Relaxed structures from a DFT study of an O vacancy near the interface of Al2O3 on GaN(0001)

They can include metastable forms and reference structures, such as a clean host or a free molecule. Learned potentials proposed many of the starting structures, and made any amorphous part.

A periodic cell (Al52Ga75H4N75O78), relaxed in r2SCAN:
284
Lattice="11.4785 0 0 -0.4415 11.47 0 -0.3313 -0.3754 23.6772" pbc="T T T"
N 7.854 5.49 0.041
N 0.786 10.079 0.035
N 8.734 2.451 0.116
N 2.521 3.994 0.056
N 10.946 4.776 0.122
N 6.531 0.164 0.233
N 0.329 1.68 0.19
N 4.743 6.256 0.174
N 6.953 8.55 0.154
N 3.895 9.355 0.189
N 1.676 7.053 0.254
N 10.031 7.83 0.303
N 9.147 10.889 0.274
Ga 5.149 1.474 0.668
Ga 2.154 2.187 0.69
Ga 7.345 3.731 0.677
Ga 4.303 4.456 0.744
Ga 2.537 10.618 0.744
Ga 10.469 3.002 0.774
Ga 1.222 5.229 0.792
Ga 9.568 5.995 0.806
Ga 6.549 6.744 0.776
Ga 3.474 7.563 0.821
Ga 0.334 8.348 0.835
Ga 5.658 9.822 0.829
Ga 10.958 11.33 0.796
Ga 8.291 0.726 0.853
Ga 8.673 9.086 0.888
N 5.176 1.435 2.662
N 2.105 2.195 2.666
N 10.494 2.966 2.724
N 7.388 3.723 2.677
N 4.299 4.482 2.71
N 1.221 5.255 2.738
N 6.524 6.781 2.736
N 2.532 10.615 2.709
N 10.945 11.368 2.739
N 8.279 0.686 2.78
N 9.604 6.008 2.756
N 3.43 7.556 2.758
N 0.346 8.323 2.769
N 8.714 9.088 2.811
N 5.64 9.849 2.765
Ga 3.424 0.93 3.341
Ga 5.632 3.208 3.333
Ga 6.499 0.179 3.37
Ga 0.347 1.691 3.358
Ga 8.717 2.479 3.375
Ga 2.542 3.968 3.359
Ga 10.936 4.743 3.387
Ga 7.832 5.492 3.365
Ga 4.756 6.264 3.359
Ga 1.665 7.035 3.393
Ga 10.049 7.798 3.392
Ga 6.947 8.563 3.41
Ga 3.861 9.35 3.374
Ga 0.787 10.105 3.402
Ga 9.17 10.88 3.403
N 6.51 0.174 5.321
N 3.416 0.928 5.303
N 0.339 1.685 5.318
N 8.73 2.462 5.333
N 5.636 3.215 5.296
N 2.533 3.975 5.32
N 10.934 4.742 5.341
N 7.84 5.508 5.319
N 4.752 6.281 5.314
N 1.655 7.034 5.341
N 10.052 7.8 5.343
N 3.859 9.349 5.326
N 0.775 10.097 5.346
N 6.957 8.581 5.353
N 9.173 10.875 5.351
Ga 4.309 4.49 5.928
Ga 11.381 -0.093 5.992
Ga 8.277 0.674 5.972
Ga 5.179 1.439 5.952
Ga 2.096 2.192 5.974
Ga 10.499 2.956 5.98
Ga 7.397 3.73 5.962
Ga 1.216 5.252 5.987
Ga 9.602 6.015 5.971
Ga 6.523 6.788 5.957
Ga 3.424 7.558 5.952
Ga 0.336 8.312 5.989
Ga 8.736 9.084 5.981
Ga 5.626 9.864 5.968
Ga 2.536 10.62 5.975
N -0.087 -0.106 7.946
N 8.28 0.662 7.928
N 5.168 1.443 7.9
N 2.088 2.19 7.938
N 10.507 2.947 7.942
N 7.404 3.732 7.916
N 4.31 4.503 7.873
N 9.599 6.012 7.923
N 6.536 6.808 7.902
N 3.419 7.566 7.901
N 0.338 8.303 7.944
N 8.754 9.083 7.932
N 5.624 9.879 7.916
N 2.523 10.618 7.923
N 1.208 5.253 7.958
Ga 5.625 3.222 8.516
Ga 2.564 3.975 8.534
Ga 4.763 6.295 8.49
Ga 6.967 8.612 8.529
Ga 3.855 9.355 8.544
Ga 6.498 0.199 8.578
Ga 3.418 0.918 8.579
Ga 0.333 1.659 8.62
Ga 8.73 2.444 8.553
Ga 10.898 4.742 8.586
Ga 7.836 5.523 8.57
Ga 1.67 7.048 8.578
Ga 10.056 7.78 8.591
Ga 0.779 10.076 8.613
Ga 9.184 10.872 8.587
N 5.621 3.239 10.45
N 4.778 6.318 10.41
N 6.465 0.257 10.536
N 3.393 0.909 10.536
N 8.736 2.446 10.495
N 2.597 3.974 10.493
N 7.81 5.529 10.537
N 10.058 7.748 10.544
N 6.974 8.666 10.463
N 3.845 9.369 10.482
N 9.206 10.882 10.534
N 0.325 1.626 10.61
N 10.873 4.741 10.565
N 1.694 7.023 10.563
N 0.788 10.013 10.575
Ga 1.222 5.211 11.01
Ga 2.107 2.2 11.145
Ga 7.387 3.713 11.056
Ga 4.372 4.557 11.064
Ga 6.503 6.866 11.087
Ga 3.487 7.583 11.091
Ga 8.763 9.105 11.1
Ga 5.615 9.923 11.087
Ga 8.27 0.663 11.198
Ga 5.11 1.524 11.203
Ga 10.473 2.926 11.152
Ga 2.525 10.594 11.211
Ga 9.533 6.019 11.294
Ga 0.33 8.231 11.251
Ga -0.519 11.264 11.304
H 8.308 0.592 12.73
O 7.32 3.351 12.88
O 4.816 4.804 12.894
O 1.133 5.02 12.851
O 6.587 7.379 12.853
O 3.897 7.505 12.889
O 9.069 8.965 12.929
O 5.303 10.003 12.9
O 4.669 2.024 12.994
O 1.853 2.406 12.972
O 10.432 3.02 13.1
O 0.224 7.848 13.148
O -0.25 10.711 13.105
O 2.539 10.795 13.086
O 9.06 6.139 13.163
Al 8.144 7.672 13.683
Al 5.627 3.353 13.76
Al 0.601 3.535 13.76
Al 5.291 8.396 13.822
Al 8.754 2.939 13.903
Al 4.057 6.06 13.912
Al 0.899 6.402 13.928
Al 4.121 10.88 13.997
Al 10.559 9.211 14.071
Al 1.135 11.099 14.327
Al 3.007 2.343 14.353
O 8.682 1.365 14.755
O 2.473 6.233 14.765
O -0.206 5.353 14.909
Al 9.42 5.771 14.95
O 6.958 8.643 14.855
O 5.575 0.472 14.988
O 4.154 3.64 14.975
O 4.225 9.4 15.005
O 5.096 6.847 15.079
O 9.608 7.668 15.121
O 3.127 0.692 15.152
O 0.473 0.756 15.224
O 6.676 2.998 15.233
O 8.976 4.081 15.177
O 0.702 9.553 15.227
O 9.449 10.297 15.211
O 1.484 3.101 15.268
Al 10.189 0.556 15.382
Al 7.045 1.194 15.584
O 7.569 6.002 15.757
Al 7.96 9.684 15.917
Al 6.49 7.366 16.155
Al 7.452 4.265 16.287
Al 4.518 0.82 16.495
Al 2.656 6.748 16.477
Al 0.717 2.08 16.601
O 7.289 11.14 16.552
Al 4.286 3.989 16.71
Al 0.036 5.317 16.688
Al 3.921 9.062 16.686
O 10.38 1.66 16.762
O 0.884 6.927 16.806
Al 0.857 8.865 16.849
O 9.854 5.899 17.003
Al 9.523 7.653 17.042
O 7.915 8.353 17.109
O 6.143 1.438 17.207
O 3.811 2.37 17.259
O 5.886 4.523 17.358
O 3.159 5.263 17.387
O 5.326 8.068 17.372
O 10.651 8.941 17.44
O 0.269 3.767 17.482
O 3.962 10.72 17.451
O 8.515 3.879 17.757
Al 9.498 2.475 18.009
Al 7.14 0.362 18.071
O 1.53 1.404 18.098
O 1.53 9.726 18.373
O 8.505 1.185 18.731
Al 9.063 5.386 18.713
Al 3.305 2.297 18.954
Al 1.554 -0.069 19.114
O 9.643 7.237 19.057
Al 5.064 7.667 19.067
Al 10.248 9.327 19.13
Al 5.88 4.623 19.183
O 5.908 10.794 19.248
Al 0.338 3.514 19.344
Al 4.1 10.63 19.34
O -0.62 11.04 19.26
O 10.574 2.247 19.419
O 2.176 3.664 19.396
Al 2.911 5.329 19.356
O 4.634 5.997 19.411
O 1.615 6.618 19.446
O 3.721 8.792 19.418
O 8.68 10.158 19.401
O 10.692 4.978 19.468
O 3.386 0.562 19.565
Al 9.888 0.535 19.67
O 4.83 3.236 19.666
O 7.52 5.202 19.706
Al 1.919 8.418 19.651
Al -0.242 6.682 19.866
O 6.485 8.096 19.948
Al 7.108 9.686 19.871
O 0.094 8.512 20.083
O 1.586 -0.328 21.095
O 6.734 2.062 21.346
O 0.525 3.624 21.293
O 3.032 5.149 21.301
O 3.972 10.599 21.315
O 9.35 0.654 21.404
O 3.403 2.258 21.535
Al 5.239 2.919 21.544
O 5.793 4.757 21.537
O 2.027 8.611 21.472
O 8.952 3.852 21.579
O 10.766 6.321 21.589
O 7.23 9.764 21.642
Al 3.153 0.432 21.659
Al 7.586 5.126 21.65
O 8.002 6.916 21.734
O 4.819 7.63 21.744
O 10.014 9.261 21.745
Al 2.233 3.632 21.828
Al 0.47 9.575 21.766
Al 8.344 2.133 21.91
Al 10.6 4.509 21.915
Al 6.617 8.07 21.895
Al 4.469 5.884 21.989
Al 3.65 8.986 22.011
Al 8.759 10.489 22.129
Al 9.603 7.529 22.159
H -0.032 1.288 22.846
H 6.238 -0.243 22.889
H 1.347 6.707 22.911
N 3.081 0.497 23.64
N 5.253 2.853 23.646

A periodic cell (Al52Ga75H4N75O78, charge +2), relaxed in r2SCAN:
284
Lattice="11.4785 0 0 -0.4415 11.47 0 -0.3313 -0.3754 23.6772" pbc="T T T"
N 2.53 4.016 0.043
N 7.865 5.513 0.035
N 0.793 10.095 0.035
N 8.745 2.466 0.112
N 10.958 4.798 0.126
N 6.537 0.179 0.241
N 0.338 1.7 0.193
N 4.755 6.276 0.189
N 6.953 8.563 0.167
N 3.89 9.367 0.201
N 1.684 7.072 0.258
N 10.041 7.853 0.292
N 9.168 10.909 0.269
Ga 5.164 1.496 0.681
Ga 2.157 2.217 0.7
Ga 7.36 3.752 0.681
Ga 4.308 4.473 0.746
Ga 10.479 3.021 0.779
Ga 1.234 5.247 0.798
Ga 9.58 6.018 0.809
Ga 6.559 6.758 0.793
Ga 3.477 7.576 0.842
Ga 0.341 8.364 0.842
Ga 5.657 9.837 0.841
Ga 2.54 10.637 0.761
Ga 10.971 11.351 0.806
Ga 8.301 0.739 0.854
Ga 8.68 9.104 0.889
N 5.181 1.45 2.668
N 2.108 2.212 2.672
N 10.496 2.98 2.727
N 7.391 3.738 2.675
N 4.302 4.495 2.711
N 1.226 5.269 2.743
N 6.527 6.794 2.747
N 2.532 10.629 2.719
N 10.949 11.38 2.745
N 8.284 0.697 2.78
N 9.607 6.026 2.758
N 3.431 7.568 2.774
N 0.346 8.337 2.775
N 8.716 9.102 2.811
N 5.639 9.861 2.775
Ga 3.425 0.944 3.345
Ga 5.635 3.223 3.335
Ga 6.503 0.191 3.374
Ga 0.349 1.704 3.36
Ga 8.719 2.49 3.373
Ga 2.545 3.983 3.363
Ga 10.938 4.758 3.387
Ga 7.836 5.505 3.37
Ga 4.758 6.276 3.366
Ga 1.664 7.049 3.401
Ga 10.05 7.814 3.4
Ga 6.95 8.576 3.417
Ga 3.861 9.364 3.387
Ga 0.787 10.117 3.412
Ga 9.173 10.891 3.406
N 6.509 0.181 5.328
N 3.412 0.933 5.31
N 0.335 1.69 5.322
N 8.725 2.469 5.332
N 5.633 3.224 5.299
N 2.531 3.985 5.327
N 10.929 4.753 5.343
N 7.835 5.516 5.325
N 4.75 6.29 5.324
N 3.855 9.358 5.342
N 1.649 7.046 5.353
N 10.048 7.812 5.356
N 6.955 8.589 5.365
N 0.768 10.104 5.359
N 9.171 10.88 5.356
Ga 5.175 1.447 5.944
Ga 4.308 4.499 5.928
Ga 11.374 -0.087 5.996
Ga 8.279 0.68 5.969
Ga 2.091 2.199 5.967
Ga 10.495 2.963 5.968
Ga 7.394 3.737 5.958
Ga 1.211 5.263 5.982
Ga 9.596 6.026 5.968
Ga 6.52 6.796 5.962
Ga 3.42 7.565 5.954
Ga 0.329 8.322 6.003
Ga 8.731 9.095 5.991
Ga 5.624 9.87 5.971
Ga 2.526 10.626 5.981
N 8.281 0.663 7.931
N 5.157 1.444 7.898
N 2.079 2.191 7.937
N 10.498 2.948 7.932
N 7.395 3.734 7.918
N 4.306 4.508 7.881
N 9.584 6.02 7.925
N 6.527 6.812 7.92
N 3.411 7.567 7.912
N 5.617 9.88 7.932
N 2.501 10.615 7.943
N -0.104 -0.106 7.961
N 1.198 5.261 7.961
N 0.326 8.309 7.973
N 8.742 9.091 7.952
Ga 8.723 2.448 8.538
Ga 5.619 3.221 8.505
Ga 2.554 3.977 8.511
Ga 4.753 6.299 8.49
Ga 6.96 8.612 8.539
Ga 3.844 9.357 8.533
Ga 6.499 0.209 8.553
Ga 3.407 0.918 8.564
Ga 0.321 1.662 8.603
Ga 10.882 4.742 8.558
Ga 7.826 5.52 8.569
Ga 1.664 7.05 8.576
Ga 10.036 7.782 8.596
Ga 0.751 10.085 8.634
Ga 9.173 10.874 8.608
N 4.763 6.319 10.432
N 6.471 0.271 10.516
N 3.378 0.897 10.533
N 8.727 2.446 10.482
N 5.608 3.229 10.453
N 2.586 3.972 10.476
N 10.849 4.731 10.532
N 6.958 8.661 10.497
N 3.833 9.371 10.487
N 0.312 1.626 10.601
N 7.794 5.518 10.554
N 1.695 7.021 10.587
N 10.028 7.741 10.561
N 0.737 10.025 10.641
N 9.19 10.875 10.582
Ga 4.354 4.545 11.021
Ga 1.197 5.194 10.974
Ga 5.604 9.953 11.03
Ga 2.092 2.202 11.106
Ga 10.462 2.923 11.122
Ga 7.378 3.696 11.054
Ga 6.497 6.856 11.083
Ga 3.485 7.593 11.095
Ga 8.746 9.095 11.144
Ga 8.262 0.679 11.196
Ga 5.101 1.504 11.169
Ga 0.306 8.21 11.232
Ga 2.501 10.588 11.183
Ga 9.531 5.995 11.28
Ga -0.109 -0.163 11.353
H 8.32 0.67 12.739
O 0.975 4.954 12.785
O 1.851 2.4 12.935
O 7.303 3.263 12.878
O 4.822 4.762 12.886
O 6.562 7.327 12.896
O 4.013 7.585 12.923
O 5.323 10.133 12.871
O 4.667 1.914 13.002
O 9.016 8.911 13.001
O 10.416 2.89 13.101
O 0.178 7.812 13.128
O 2.503 10.684 13.082
O 9.097 6.069 13.177
O -0.376 10.925 13.303
Al 5.582 3.316 13.712
Al 8.139 7.533 13.73
Al 5.368 8.557 13.702
Al 0.552 3.489 13.753
Al 4.129 6.076 13.824
Al 8.761 2.844 13.875
Al 0.854 6.339 13.881
Al 4.07 10.933 13.976
Al 10.526 9.066 14.112
Al 2.982 2.252 14.302
Al 1.164 10.954 14.337
O 2.494 6.072 14.498
O 8.614 1.271 14.863
O -0.167 5.227 14.9
O 6.833 8.475 14.932
O 5.557 0.445 15.042
O 4.124 3.461 15.001
Al 9.482 5.674 14.962
O 4.326 9.412 15.021
O 3.128 0.592 15.102
O 9.628 7.633 15.133
O 0.662 9.387 15.149
O 1.382 2.793 15.223
O 6.604 3.069 15.205
O 8.98 3.987 15.157
Al 10.226 0.455 15.416
O 9.299 10.25 15.356
Al 6.953 1.355 15.495
O 4.758 6.479 15.454
O 7.54 5.923 15.582
O 0.612 0.173 15.938
Al 7.909 9.436 16.028
Al 2.921 6.291 16.204
Al 6.402 7.13 16.21
Al 7.492 4.25 16.265
Al 4.503 0.88 16.518
O 10.455 1.798 16.543
Al 5.035 9.684 16.589
Al 4.434 3.873 16.721
Al 0.187 5.292 16.687
O 1.279 6.658 16.702
Al 0.767 2.071 16.755
Al 0.429 9.969 16.805
O 6.71 10.489 16.757
O 9.962 5.859 16.955
O 6.276 1.469 17.141
Al 9.62 7.598 17.091
O 7.916 8.044 17.123
O 3.841 2.311 17.345
O 5.987 4.528 17.375
O 3.297 5.068 17.409
O 5.299 8.087 17.351
O 10.543 9.067 17.449
O 0.366 3.745 17.496
O 4.1 10.858 17.508
O 8.555 3.884 17.729
Al 9.527 2.464 17.862
Al 7.094 0.285 18.049
O 1.491 1.53 18.324
O 1.5 9.958 18.283
O 8.622 1.01 18.376
Al 9.122 5.351 18.723
O 9.729 7.231 19.006
Al 3.342 2.349 19.077
Al 5.023 7.735 19.079
Al 5.915 4.681 19.224
Al 10.198 9.317 19.201
Al 1.543 0.019 19.273
O 10.494 2.258 19.338
O -0.641 11.055 19.261
Al 0.361 3.467 19.355
Al 2.938 5.355 19.361
O 4.65 6.051 19.366
O 1.662 6.664 19.416
O 3.676 8.867 19.355
O 8.634 10.153 19.399
Al 4.092 10.682 19.428
O 5.894 10.915 19.383
O 2.197 3.711 19.476
O 10.754 4.973 19.452
Al 1.894 8.49 19.549
Al 9.851 0.541 19.613
O 3.394 0.592 19.622
O 4.863 3.284 19.67
O 7.575 5.227 19.699
Al -0.167 6.679 19.852
O 6.444 8.175 19.948
O 0.123 8.543 20.017
Al 7.072 9.757 19.955
O 1.572 -0.272 21.14
O 9.309 0.672 21.339
O 6.763 2.117 21.309
O 0.51 3.578 21.297
O 3.047 5.195 21.309
O 2.023 8.66 21.417
O 3.964 10.61 21.352
O 3.424 2.291 21.514
O 5.811 4.813 21.505
Al 5.268 2.958 21.566
O 8.972 3.882 21.578
O 10.787 6.341 21.565
Al 3.168 0.466 21.714
Al 7.612 5.159 21.662
O 8.011 6.956 21.712
O 4.81 7.658 21.735
O 10.03 9.28 21.681
O 7.24 9.784 21.698
Al 2.237 3.665 21.806
Al 0.49 9.596 21.782
Al 8.358 2.169 21.915
Al 10.62 4.522 21.925
Al 6.613 8.091 21.923
Al 4.476 5.916 22.017
Al 3.627 8.993 22.033
Al 8.781 10.519 22.13
Al 9.619 7.543 22.152
H -0.012 1.313 22.849
H 6.243 -0.234 22.898
H 1.36 6.724 22.915
N 5.269 2.876 23.635
N 3.091 0.523 23.659

A periodic cell (Al52Ga75H4N75O78), relaxed in r2SCAN:
284
Lattice="11.4785 0 0 -0.4415 11.47 0 -0.3313 -0.3754 23.6772" pbc="T T T"
N 7.84 5.485 0.04
N 0.779 10.073 0.044
N 8.726 2.444 0.109
N 2.513 3.99 0.09
N 10.935 4.777 0.132
N 6.947 8.542 0.143
N 6.527 0.162 0.231
N 0.322 1.675 0.191
N 4.732 6.247 0.161
N 3.897 9.351 0.192
N 1.67 7.049 0.254
N 10.025 7.82 0.295
N 9.133 10.873 0.286
Ga 5.146 1.473 0.669
Ga 2.147 2.177 0.698
Ga 7.34 3.724 0.668
Ga 4.299 4.455 0.75
Ga 2.533 10.612 0.739
Ga 8.286 0.722 0.847
Ga 10.46 2.998 0.763
Ga 1.209 5.23 0.798
Ga 9.558 5.994 0.801
Ga 6.536 6.741 0.763
Ga 3.469 7.56 0.811
Ga 0.325 8.344 0.829
Ga 5.658 9.817 0.821
Ga 10.949 11.323 0.789
Ga 8.666 9.069 0.882
N 5.176 1.438 2.667
N 2.103 2.195 2.676
N 10.492 2.966 2.721
N 7.386 3.724 2.675
N 4.298 4.484 2.718
N 1.218 5.258 2.745
N 6.518 6.782 2.729
N 2.531 10.617 2.711
N 10.943 11.37 2.738
N 8.277 0.688 2.778
N 9.6 6.009 2.755
N 3.427 7.556 2.754
N 0.344 8.324 2.769
N 8.712 9.086 2.809
N 5.64 9.851 2.762
Ga 3.424 0.931 3.339
Ga 5.632 3.211 3.33
Ga 6.498 0.182 3.363
Ga 0.344 1.692 3.353
Ga 8.718 2.481 3.365
Ga 2.539 3.971 3.356
Ga 10.932 4.744 3.38
Ga 7.828 5.494 3.355
Ga 4.752 6.268 3.353
Ga 1.663 7.038 3.388
Ga 10.049 7.798 3.383
Ga 6.946 8.563 3.399
Ga 3.86 9.351 3.364
Ga 0.786 10.108 3.394
Ga 9.169 10.88 3.391
N 6.512 0.183 5.317
N 3.42 0.937 5.307
N 0.343 1.694 5.318
N 8.735 2.47 5.327
N 5.639 3.224 5.298
N 2.536 3.983 5.322
N 10.937 4.748 5.34
N 7.842 5.516 5.313
N 4.753 6.289 5.313
N 1.658 7.04 5.341
N 10.058 7.808 5.337
N 6.96 8.588 5.346
N 3.86 9.355 5.322
N 0.778 10.106 5.344
N 9.179 10.884 5.344
Ga 5.183 1.449 5.946
Ga 7.403 3.737 5.949
Ga 4.311 4.499 5.924
Ga 6.524 6.795 5.943
Ga 3.425 7.566 5.946
Ga 5.628 9.87 5.949
Ga 11.386 -0.082 5.984
Ga 8.283 0.683 5.956
Ga 2.099 2.203 5.969
Ga 10.503 2.963 5.973
Ga 1.219 5.26 5.982
Ga 9.606 6.025 5.956
Ga 0.34 8.321 5.979
Ga 8.742 9.093 5.963
Ga 2.539 10.629 5.967
N -0.074 -0.084 7.946
N 8.289 0.678 7.915
N 5.178 1.459 7.902
N 2.097 2.21 7.941
N 10.516 2.958 7.941
N 7.416 3.744 7.907
N 4.314 4.515 7.877
N 9.607 6.029 7.909
N 6.539 6.821 7.89
N 3.422 7.576 7.899
N 0.348 8.319 7.937
N 8.767 9.1 7.916
N 5.628 9.889 7.899
N 2.532 10.636 7.923
N 1.215 5.263 7.961
Ga 6.512 0.203 8.549
Ga 8.74 2.456 8.543
Ga 5.639 3.244 8.504
Ga 2.571 3.991 8.542
Ga 7.844 5.539 8.544
Ga 4.768 6.308 8.483
Ga 6.979 8.627 8.498
Ga 3.863 9.366 8.529
Ga 3.424 0.938 8.569
Ga 0.347 1.681 8.62
Ga 10.9 4.757 8.573
Ga 1.672 7.059 8.573
Ga 10.066 7.797 8.574
Ga 0.787 10.09 8.603
Ga 9.193 10.89 8.565
N 5.647 3.268 10.448
N 4.786 6.333 10.409
N 6.997 8.688 10.427
N 6.488 0.253 10.509
N 3.411 0.945 10.54
N 8.751 2.46 10.491
N 2.606 3.994 10.52
N 10.866 4.762 10.549
N 7.819 5.551 10.505
N 10.074 7.774 10.529
N 3.855 9.379 10.47
N 9.221 10.913 10.512
N 0.354 1.664 10.632
N 1.691 7.033 10.563
N 0.8 10.039 10.571
Ga 7.42 3.743 11.04
Ga 1.21 5.224 11.018
Ga 6.521 6.892 11.049
Ga 5.16 1.529 11.124
Ga 4.39 4.579 11.074
Ga 3.483 7.593 11.081
Ga 8.782 9.134 11.071
Ga 5.632 9.919 11.064
Ga 8.286 0.676 11.185
Ga 2.123 2.23 11.169
Ga 10.482 2.956 11.155
Ga 0.341 8.257 11.249
Ga 2.543 10.616 11.185
Ga -0.07 -0.173 11.285
Ga 9.532 6.051 11.268
H 8.281 0.61 12.719
O 1.038 4.983 12.848
O 6.596 7.434 12.797
O 4.816 2.054 12.944
O 7.4 3.435 12.887
O 4.801 4.798 12.927
O 3.842 7.507 12.884
O 9.098 9.029 12.898
O 5.322 9.967 12.877
O 1.98 2.421 13.094
O 10.475 3.001 13.107
O 9.001 6.197 13.108
O -0.255 10.814 13.09
O 2.575 10.881 13.053
O 0.26 7.906 13.158
Al 8.139 7.761 13.644
Al 5.746 3.434 13.757
Al 0.648 3.475 13.792
Al 5.304 8.355 13.809
Al 8.81 2.962 13.924
Al 4.029 6.085 13.917
Al 0.841 6.4 13.914
Al 4.15 10.776 13.975
Al 3.422 2.131 14.11
Al 10.582 9.278 14.078
Al 1.568 -0.225 14.29
O 8.698 1.383 14.748
O 2.438 6.013 14.72
O 6.96 8.649 14.842
O 5.544 0.468 14.941
O -0.369 5.534 14.865
Al 9.315 5.847 14.88
O 4.231 3.47 15.013
O 5.15 6.845 14.976
O 4.219 9.339 14.983
O 3.098 0.686 15.134
O 0.432 1.038 15.084
O 9.551 7.718 15.103
O 6.752 3.018 15.234
O 9.103 4.08 15.228
O 0.633 9.777 15.226
O 9.442 10.298 15.197
Al 10.175 0.54 15.35
O 1.242 3.537 15.534
Al 7.051 1.164 15.564
O 7.531 5.948 15.666
Al 7.966 9.656 15.928
Al 6.465 7.336 16.12
Al 2.157 5.09 16.208
Al 7.557 4.246 16.349
Al 4.519 0.709 16.5
O 7.259 11.116 16.523
Al -0.359 4.917 16.588
Al 3.754 8.993 16.642
Al 0.59 1.987 16.695
Al 4.595 3.668 16.768
O 10.343 1.285 16.912
Al 1.112 9.141 16.853
O 9.691 5.879 17.03
Al 9.581 7.645 17.044
O 0.949 5.879 17.108
O 7.929 8.313 17.105
O 6.156 1.433 17.152
O 3.83 2.173 17.288
O 5.203 7.984 17.294
O 6.043 4.44 17.422
O 3.383 4.817 17.395
O 10.861 8.812 17.429
O 3.972 10.669 17.442
O -0.231 3.43 17.577
O 8.564 3.8 17.805
Al 7.143 0.363 18.064
O 1.503 1.366 18.117
Al 9.616 2.421 18.058
O 1.565 9.854 18.549
Al 9.051 5.363 18.75
O 8.481 1.176 18.769
Al 3.248 2.273 18.947
Al 5.029 7.641 19.014
O 9.69 7.245 19.06
Al 10.291 9.26 19.109
Al 1.512 -0.039 19.246
Al 5.871 4.624 19.24
O 5.895 10.778 19.224
O 2.066 3.627 19.343
Al 2.891 5.268 19.288
O 8.677 10.084 19.334
Al 4.063 10.609 19.325
O -0.643 10.984 19.319
O 4.604 5.976 19.375
O 3.726 8.773 19.431
Al 0.252 3.446 19.459
O 10.665 4.937 19.529
O 1.668 6.617 19.512
O 3.371 0.576 19.622
O 10.556 2.13 19.587
O 4.773 3.236 19.648
Al 9.833 0.445 19.689
O 7.523 5.196 19.727
Al 1.93 8.415 19.672
Al -0.185 6.647 19.842
Al 7.096 9.647 19.825
O 6.458 8.059 19.9
O 0.11 8.487 20.119
O 1.551 -0.28 21.171
O 6.709 2.077 21.344
O 3.035 5.088 21.284
O 3.973 10.598 21.324
O 9.276 0.591 21.419
O 0.515 3.604 21.352
Al 5.206 2.914 21.537
O 5.78 4.752 21.502
O 2.029 8.64 21.497
O 3.39 2.264 21.567
O 8.94 3.84 21.598
O 10.781 6.314 21.591
O 7.216 9.723 21.605
Al 3.158 0.433 21.669
Al 7.583 5.112 21.656
O 8.001 6.903 21.728
O 4.813 7.614 21.745
O 10.002 9.25 21.758
Al 0.459 9.575 21.768
Al 8.328 2.111 21.89
Al 2.222 3.622 21.874
Al 10.584 4.517 21.921
Al 6.606 8.044 21.866
Al 4.444 5.871 21.968
Al 3.658 8.985 22.009
Al 9.61 7.516 22.141
Al 8.727 10.446 22.143
H -0.026 1.279 22.846
H 6.227 -0.243 22.886
H 1.332 6.703 22.911
N 3.083 0.495 23.657
N 5.246 2.853 23.652
